Relaxed structures from a DFT study of an O vacancy near the interface of amorphous Al2O3 on amorphous InGa3Zn2O8

They can include metastable forms and reference structures, such as a clean host or a free molecule. Learned potentials proposed many of the starting structures, and made any amorphous part.

A reaction's end (Al52Ga30H2In10O157Zn20), relaxed in r2SCAN:
271
Lattice="11 0 0 0 11 0 0 0 25.3497" pbc="T T T"
Ga 8.391 3.956 0.218
O 0.176 9.753 0.198
O 7.581 9.498 0.339
In 2.535 3.847 0.458
Zn 7.088 0.337 0.564
Zn 3.572 0.617 0.667
O 5.544 7.182 0.689
Ga 5.529 5.226 0.97
Ga 3.466 7.321 0.987
Ga 9.371 9.152 0.984
O 9.024 5.538 1.081
O 5.756 3.198 1.197
O 3.669 5.438 1.179
O 1.521 7.704 1.152
In 0.081 6.15 1.344
O 8.992 2.887 1.604
O 0.318 0.868 1.719
O 2.977 2.221 1.683
Zn 10.932 2.777 1.659
O 3.23 10.044 1.706
Zn 1.356 9.655 1.844
O 8.945 10.525 2.212
O 6.142 0.383 2.257
O 9.89 7.785 2.332
O 0.788 4.362 2.358
Ga 6.028 2.146 2.642
Zn 8.338 6.42 2.73
O 6.01 5.516 2.797
O 3.928 7.786 2.782
O 7.262 7.996 3.087
Ga 10.28 0.325 3.184
Zn 8.72 3.686 3.286
Ga 5.63 7.294 3.362
Ga 3.827 9.817 3.42
Ga 2.841 1.985 3.479
In 7.253 10.027 3.458
O 0.392 9.799 3.611
O 0.93 6.659 3.795
O 7.298 2.473 3.935
O 4.638 2.578 3.883
Zn 4.772 4.609 3.923
Ga 10.708 8.043 3.971
O 2.895 0.312 4.135
Ga 1.266 4.752 4.096
O 10.02 1.834 4.273
O 8.726 5.261 4.294
Zn 2.767 7.103 4.3
O 5.395 9.689 4.374
O 1.767 2.9 4.617
O 3.09 5.194 4.691
O 8.64 10.671 4.944
O 2.925 8.869 5.035
Zn 1.61 10.333 5.126
Ga 8.307 1.516 5.202
O 5.157 7.188 5.18
Ga 5.478 2.46 5.58
O 5.91 4.264 5.631
O 10.069 7.985 5.66
O 0.516 4.672 5.834
Zn 10.718 2.862 5.872
Ga 4.588 8.821 5.973
O 6.632 1.13 6.077
In 7.822 4.986 6.206
Zn 4.804 5.843 6.443
O 8.759 2.848 6.495
In 2.439 3.851 6.559
Zn 10.758 6.305 6.621
In 9.141 9.575 6.703
O 0.555 10.289 6.685
O 4.049 2.432 6.755
O 4.528 10.423 6.98
O 7.106 9.167 7.219
Ga 6.302 10.804 7.361
O 0.964 2.436 7.456
O 9.197 5.712 7.498
O 1.362 7.034 7.461
O 6.326 6.002 7.666
Zn 1.517 0.561 7.773
O 3.64 5.078 7.768
O 4.218 8.032 7.797
Ga 0.865 8.725 7.752
O 8.89 0.257 8.094
Ga 4.456 1.918 8.467
In 8.059 2.212 8.491
O 10.133 8.82 8.467
O 6.141 1.16 8.68
Zn 2.893 6.693 8.723
Ga 3.866 9.778 8.678
In 6.195 7.825 8.777
O 3.165 0.728 8.899
O 2.026 9.541 8.877
Ga 5.471 4.826 8.966
O 7.143 3.986 9.101
Ga 0.387 2.731 9.225
Zn 8.784 5.128 9.273
O 9.67 3.223 9.544
O 5.497 9.704 9.625
O 0.265 0.875 9.733
O 4.521 3.291 9.678
O 1.628 3.958 9.824
Ga 9.601 10.945 9.808
Ga 9.525 7.906 9.928
O 4.873 6.298 9.971
O 7.798 7.322 9.983
Zn 1.923 0.042 10.369
O 10.082 6.228 10.377
Zn 6.312 0.239 10.559
O 8.215 1.016 10.57
O 2.115 6.93 10.621
Ga 3.095 3.351 10.83
O 9.814 9.479 10.99
In 0.759 5.394 11.201
O 3.022 9.8 11.298
O 2.463 1.749 11.502
In 9.17 2.609 11.68
Zn 7.861 6.323 11.741
Ga 4.452 6.376 11.771
Ga 2.209 8.299 11.889
O 5.326 1.034 12.041
O 3.541 4.684 12.043
O 0.013 3.54 12.071
O 8.209 4.471 12.13
O 6.096 6.914 12.413
Zn 3.687 0.17 12.511
O 10.296 1.053 12.806
Ga 1.071 1.548 12.767
Ga 9.872 9.128 12.851
O 3.511 7.489 12.973
O 8.525 7.851 12.969
O 0.649 8.351 12.99
O 0.679 5.666 13.298
Ga 6.197 1.874 13.388
O 1.977 0.052 13.475
Ga 6.762 8.254 13.537
O 8.042 2.121 13.611
O 5.999 3.686 13.663
Zn 4.12 4.141 13.766
Al 7.839 4.107 13.821
O 6.591 10.051 13.764
Al 0.178 4.079 13.853
O 1.39 2.787 14.027
Al 0.734 7.089 14.276
O 9.731 10.036 14.446
Ga 9.462 0.953 14.576
O 9.546 4.034 14.582
O 7.516 5.627 14.78
Al 3.775 7.53 14.811
O 4.225 5.727 15.004
O 5.536 1.375 15.101
O 5.794 7.636 15.089
O 3.421 9.331 15.086
Al 2.048 10.492 15.12
O 2.125 6.85 15.275
O 10.367 7.304 15.332
Al 6.502 10.859 15.3
O 3.331 3.453 15.507
Al 5.9 5.814 15.616
Al 8.804 6.515 15.712
Al 1.53 2.533 15.802
O 0.86 4.323 15.826
Al 2.562 5.161 15.843
O 8.09 0.394 15.904
O 10.578 1.926 15.88
O 2.348 0.971 16.027
Al 9.993 9.016 15.957
O 0.731 9.674 16.028
O 8.305 8.234 16.085
Al 4.841 2.719 16.15
Al 9.859 3.59 16.368
O 5.869 4.149 16.469
O 5.789 9.826 16.513
Al 6.639 8.238 16.74
Al 4.123 9.385 16.735
O 9.051 5.209 16.919
O 8.164 2.894 16.951
O 4.117 7.671 17.013
O 6.742 6.396 17.175
Al 7.385 4.448 17.358
Al 8.049 1.231 17.469
O 4.413 1.967 17.645
O 2.655 5.323 17.592
O 2.974 10.227 17.647
O 1.647 2.606 17.744
Al 1.225 9.655 17.76
Al 2.782 1.058 17.895
Al 2.943 6.995 18.136
O 10.275 9.149 18.084
O 10.421 3.507 18.177
O 1.49 7.99 18.235
O 6.635 0.632 18.339
Al 1.29 4.363 18.349
O 9.456 0.844 18.47
Al 0.017 1.836 18.495
O 6.944 8.565 18.469
O 0.994 0.254 18.553
O 0.221 5.763 18.583
Al 7.346 6.858 18.929
Al 9.565 5.089 18.951
Al 10.845 7.467 18.95
O 7.612 4.807 19.08
O 9.092 6.896 19.077
Al 5.237 1.581 19.2
Al 9.548 10.275 19.33
Al 6.48 10.082 19.409
O 4.812 9.387 19.629
O 3.495 0.982 19.654
O 3.546 6.813 19.764
O 6.062 2.936 20.116
O 1.97 4.268 20.072
O 6.05 6.462 20.081
O 0.557 1.946 20.212
O 8.071 10.101 20.242
Al 1.071 0.202 20.449
Al 6.231 4.722 20.519
O 5.808 0.488 20.628
Al 4.997 7.859 20.605
O 2.191 9.794 20.554
Al 3.866 10.51 20.648
O 9.884 4.735 20.68
O 0.264 7.536 20.679
Al 3.02 5.52 20.823
O 10.54 10.347 20.752
Al 1.374 3.058 21.25
O 4.447 4.608 21.372
Al 6.666 1.85 21.469
Al 1.82 8.202 21.494
Al 0.108 5.878 21.568
O 6.348 8.621 21.574
O 3.678 8.23 21.842
O 1.878 6.288 21.928
Al 7.732 9.563 21.908
O 8.336 2.359 21.975
O 7.263 4.883 22.03
O 1.067 0.492 22.24
Al 8.963 4.248 22.154
O 2.753 2.475 22.266
O 0.492 4.009 22.415
O 3.981 10.967 22.458
Al 10.728 10.213 22.57
Al 4.204 3.408 22.652
O 5.692 2.46 22.833
O 9.789 6.052 22.775
O 9.229 9.056 22.76
O 7.201 0.092 22.864
Al 2.541 0.835 23.036
O 0.998 8.953 22.982
Al 6.649 5.792 23.431
O 5.061 6.372 23.375
Al 4.281 7.894 23.43
Al 8.52 1.383 23.477
Al 5.45 10.804 23.462
Al 9.342 7.491 23.649
O 10.017 0.478 23.859
O 9.333 3.75 23.941
O 7.602 7.173 24.014
Al 0.103 3.905 24.096
O 5.403 9.149 24.085
O 4.106 3.481 24.422
H 0.002 7.264 24.444
O 2.995 7.982 24.615
O 2.133 0.463 24.683
Al 5.762 2.635 24.748
Al 1.221 8.371 24.689
O 6.704 4.619 24.836
O 5.204 0.84 24.905
O 7.549 1.964 24.855
O 0.558 2.508 25.071
O 0.974 5.071 25.069
Al 6.572 8.224 25.053
Al 0.402 0.663 25.2
H 9.364 7.924 25.318
